Relaxed structures: Pmc21 AlInN2(010) [wurtzite (10-10)] on P2/c InTaO4(010)

3 cells of AlInN2(010) on 2 of InTaO4(010), with [001] along [001]; the film is strained by −1.4% and −4.4% in the plane and +2.3% along its normal. The learned potential PET-MAD placed the film on the substrate, for up to three pairs of terminations. DFT then relaxed up to 6 Å on each side of the interface, with the rest of the substrate held and the rest of the film rigid, and the same atoms of each slab alone.

The interface (24 Al, 40 In, 48 N, 64 O and 16 Ta atoms), relaxed in r2SCAN+rVV10:
192
Lattice="0.1197 5.1607 0 -9.6746 0 0 0 0 60.48" pbc="T T F"
O -6.085 0.309 7.756
O -1.248 0.309 7.756
O -8.371 2.278 7.756
O -3.533 2.278 7.756
In -4.75 3.875 8.293
In 0.087 3.875 8.293
Ta -7.229 1.293 8.875
Ta -2.392 1.293 8.875
O -6.134 2.853 9.394
O -1.297 2.853 9.394
O -8.2 4.894 9.394
O -3.363 4.894 9.394
O -6.207 0.305 10.542
O -1.37 0.305 10.542
O -8.248 2.276 10.541
O -3.411 2.276 10.541
Ta -7.167 3.87 10.989
Ta -2.329 3.87 10.989
In -4.808 1.29 11.795
In 0.03 1.29 11.795
O -5.931 3.086 12.169
O -1.094 3.086 12.169
O -8.404 4.654 12.168
O -3.566 4.654 12.168
O -5.989 0.511 13.523
O -1.152 0.511 13.523
O -8.463 2.07 13.523
O -3.626 2.07 13.523
In -4.747 3.87 13.864
In 0.09 3.87 13.864
Ta -7.226 1.29 14.724
Ta -2.389 1.29 14.724
O -6.149 2.906 15.136
O -1.312 2.906 15.136
O -8.183 4.835 15.136
O -3.346 4.835 15.136
O -6.209 0.326 16.316
O -1.372 0.326 16.316
O -8.243 2.255 16.316
O -3.406 2.255 16.316
Ta -7.166 3.87 16.728
Ta -2.329 3.87 16.728
In -4.807 1.29 17.588
In 0.03 1.29 17.588
O -5.929 3.091 17.929
O -1.092 3.091 17.929
O -8.403 4.65 17.929
O -3.566 4.65 17.929
O -5.989 0.511 19.305
O -1.152 0.511 19.305
O -8.463 2.07 19.305
O -3.626 2.07 19.305
In -4.747 3.87 19.646
In 0.09 3.87 19.646
Ta -7.226 1.29 20.505
Ta -2.389 1.29 20.505
O -6.149 2.906 20.917
O -1.312 2.906 20.917
O -8.183 4.835 20.917
O -3.346 4.835 20.917
O -6.209 0.326 22.098
O -1.372 0.326 22.098
O -8.243 2.255 22.098
O -3.406 2.255 22.098
Ta -7.166 3.87 22.51
Ta -2.329 3.87 22.51
In -4.807 1.29 23.369
In 0.03 1.29 23.369
O -5.929 3.091 23.711
O -1.092 3.091 23.711
O -8.403 4.65 23.711
O -3.566 4.65 23.711
O -5.986 0.519 25.101
O -1.161 0.501 25.089
O -8.459 2.072 25.099
O -3.63 2.063 25.093
In -9.578 3.873 25.414
In -4.749 3.872 25.391
Ta -7.21 1.312 26.31
Ta -2.404 1.272 26.299
O -6.164 2.949 26.653
O -1.312 2.884 26.658
O -3.346 4.803 26.665
O -8.183 4.857 26.686
O -1.358 0.324 27.886
O -6.195 0.406 27.943
O -8.232 2.241 27.917
O -3.415 2.175 27.932
Ta -2.352 3.823 28.199
Ta -7.129 3.915 28.22
In -9.632 1.241 29.157
O -5.841 3.219 29.395
In -4.784 1.252 29.479
O -1.127 3.156 29.46
O -8.378 4.525 29.504
O -3.532 4.546 29.482
In -9.469 3.618 31.243
N -9.521 1.45 31.296
N -3.205 1.486 31.332
N -6.209 1.315 31.359
In -3.026 3.585 31.367
In -6.218 3.459 31.49
Al -7.887 0.932 32.188
Al -1.526 1.024 32.183
Al -4.687 0.954 32.394
N -1.387 4.344 32.423
N -7.867 4.265 32.461
N -4.61 4.279 32.554
N -7.904 1.695 33.931
N -1.46 1.733 33.932
N -4.684 1.706 34.087
Al -1.406 3.577 34.139
Al -7.88 3.538 34.169
Al -4.629 3.545 34.241
In -9.527 1.017 35.118
N -9.479 4.019 35.074
N -6.27 4.005 35.091
N -2.997 4.024 35.091
In -6.333 0.995 35.166
In -3.032 1.013 35.166
In -9.464 3.582 37.19
In -6.239 3.582 37.19
In -3.014 3.582 37.19
N -9.532 1.433 37.275
N -6.307 1.433 37.275
N -3.082 1.433 37.275
Al -7.923 0.973 38.185
Al -4.698 0.973 38.185
Al -1.473 0.973 38.185
N -7.848 4.291 38.351
N -4.623 4.291 38.351
N -1.398 4.291 38.351
N -7.907 1.712 39.893
N -4.683 1.712 39.893
N -1.458 1.712 39.893
Al -7.863 3.554 40.06
Al -4.638 3.554 40.06
Al -1.413 3.554 40.06
N -9.472 4.014 40.969
N -6.247 4.014 40.969
N -3.022 4.014 40.969
In -9.524 1.003 41.053
In -6.299 1.003 41.053
In -3.074 1.003 41.053
In -9.464 3.582 43.086
In -6.239 3.582 43.086
In -3.014 3.582 43.086
N -9.532 1.433 43.171
N -6.307 1.433 43.171
N -3.082 1.433 43.171
Al -7.923 0.973 44.081
Al -4.698 0.973 44.081
Al -1.473 0.973 44.081
N -7.848 4.291 44.246
N -4.623 4.291 44.246
N -1.398 4.291 44.246
N -7.907 1.712 45.789
N -4.683 1.712 45.789
N -1.458 1.712 45.789
Al -7.863 3.554 45.956
Al -4.638 3.554 45.956
Al -1.413 3.554 45.956
In -9.524 1.003 46.949
In -6.299 1.003 46.949
In -3.074 1.003 46.949
N -9.472 4.014 46.865
N -6.247 4.014 46.865
N -3.022 4.014 46.865
In -9.465 3.592 48.982
In -6.24 3.592 48.982
In -3.015 3.592 48.982
N -9.534 1.442 49.053
N -6.309 1.442 49.053
N -3.085 1.442 49.053
Al -7.924 0.961 49.925
Al -4.699 0.961 49.925
Al -1.474 0.961 49.925
N -7.85 4.285 50.142
N -4.625 4.285 50.142
N -1.4 4.285 50.142
N -7.911 1.716 51.658
N -4.686 1.716 51.658
N -1.461 1.716 51.658
Al -7.861 3.557 51.907
Al -4.636 3.557 51.907
Al -1.411 3.557 51.907
In -9.524 0.859 52.662
In -6.3 0.859 52.662
In -3.075 0.859 52.662
N -9.473 3.978 52.763
N -6.248 3.978 52.763
N -3.023 3.978 52.763

The strained slab of Pmc21 AlInN2(010) [wurtzite (10-10)] alone (24 Al, 24 In and 48 N atoms), relaxed in r2SCAN+rVV10:
96
Lattice="0.1197 5.1607 0 -9.6746 0 0 0 0 34.56" pbc="T T F"
N -9.526 1.405 6.584
N -6.301 1.405 6.584
N -3.076 1.405 6.584
In -9.457 3.452 6.67
In -6.232 3.452 6.67
In -3.007 3.452 6.67
Al -7.915 0.984 7.429
Al -4.69 0.984 7.429
Al -1.465 0.984 7.429
N -7.843 4.305 7.683
N -4.619 4.305 7.683
N -1.394 4.305 7.683
N -7.902 1.712 9.2
N -4.678 1.712 9.2
N -1.453 1.712 9.2
Al -7.859 3.548 9.41
Al -4.634 3.548 9.41
Al -1.409 3.548 9.41
N -9.469 4.025 10.292
N -6.244 4.025 10.292
N -3.019 4.025 10.292
In -9.517 1.018 10.357
In -6.292 1.018 10.357
In -3.067 1.018 10.357
In -9.458 3.588 12.4
In -6.233 3.588 12.4
In -3.008 3.588 12.4
N -9.526 1.439 12.485
N -6.301 1.439 12.485
N -3.076 1.439 12.485
Al -7.917 0.979 13.395
Al -4.692 0.979 13.395
Al -1.467 0.979 13.395
N -7.842 4.297 13.561
N -4.617 4.297 13.561
N -1.392 4.297 13.561
N -7.901 1.717 15.103
N -4.677 1.717 15.103
N -1.452 1.717 15.103
Al -7.857 3.56 15.27
Al -4.632 3.56 15.27
Al -1.407 3.56 15.27
N -9.466 4.02 16.179
N -6.241 4.02 16.179
N -3.016 4.02 16.179
In -9.518 1.009 16.263
In -6.293 1.009 16.263
In -3.068 1.009 16.263
In -9.458 3.588 18.296
In -6.233 3.588 18.296
In -3.008 3.588 18.296
N -9.526 1.439 18.381
N -6.301 1.439 18.381
N -3.076 1.439 18.381
Al -7.917 0.979 19.291
Al -4.692 0.979 19.291
Al -1.467 0.979 19.291
N -7.842 4.297 19.457
N -4.617 4.297 19.457
N -1.392 4.297 19.457
N -7.901 1.717 20.999
N -4.677 1.717 20.999
N -1.452 1.717 20.999
Al -7.857 3.56 21.166
Al -4.632 3.56 21.166
Al -1.407 3.56 21.166
N -9.466 4.02 22.075
N -6.241 4.02 22.075
N -3.016 4.02 22.075
In -9.518 1.009 22.159
In -6.293 1.009 22.159
In -3.068 1.009 22.159
In -9.459 3.598 24.192
In -6.234 3.598 24.192
In -3.009 3.598 24.192
N -9.528 1.448 24.263
N -6.303 1.448 24.263
N -3.079 1.448 24.263
Al -7.918 0.967 25.135
Al -4.694 0.967 25.135
Al -1.469 0.967 25.135
N -7.844 4.29 25.352
N -4.619 4.29 25.352
N -1.394 4.29 25.352
N -7.905 1.722 26.869
N -4.68 1.722 26.869
N -1.455 1.722 26.869
Al -7.855 3.563 27.117
Al -4.63 3.563 27.117
Al -1.405 3.563 27.117
In -9.519 0.865 27.872
In -6.294 0.865 27.872
In -3.069 0.865 27.872
N -9.467 3.984 27.973
N -6.242 3.984 27.973
N -3.017 3.984 27.973
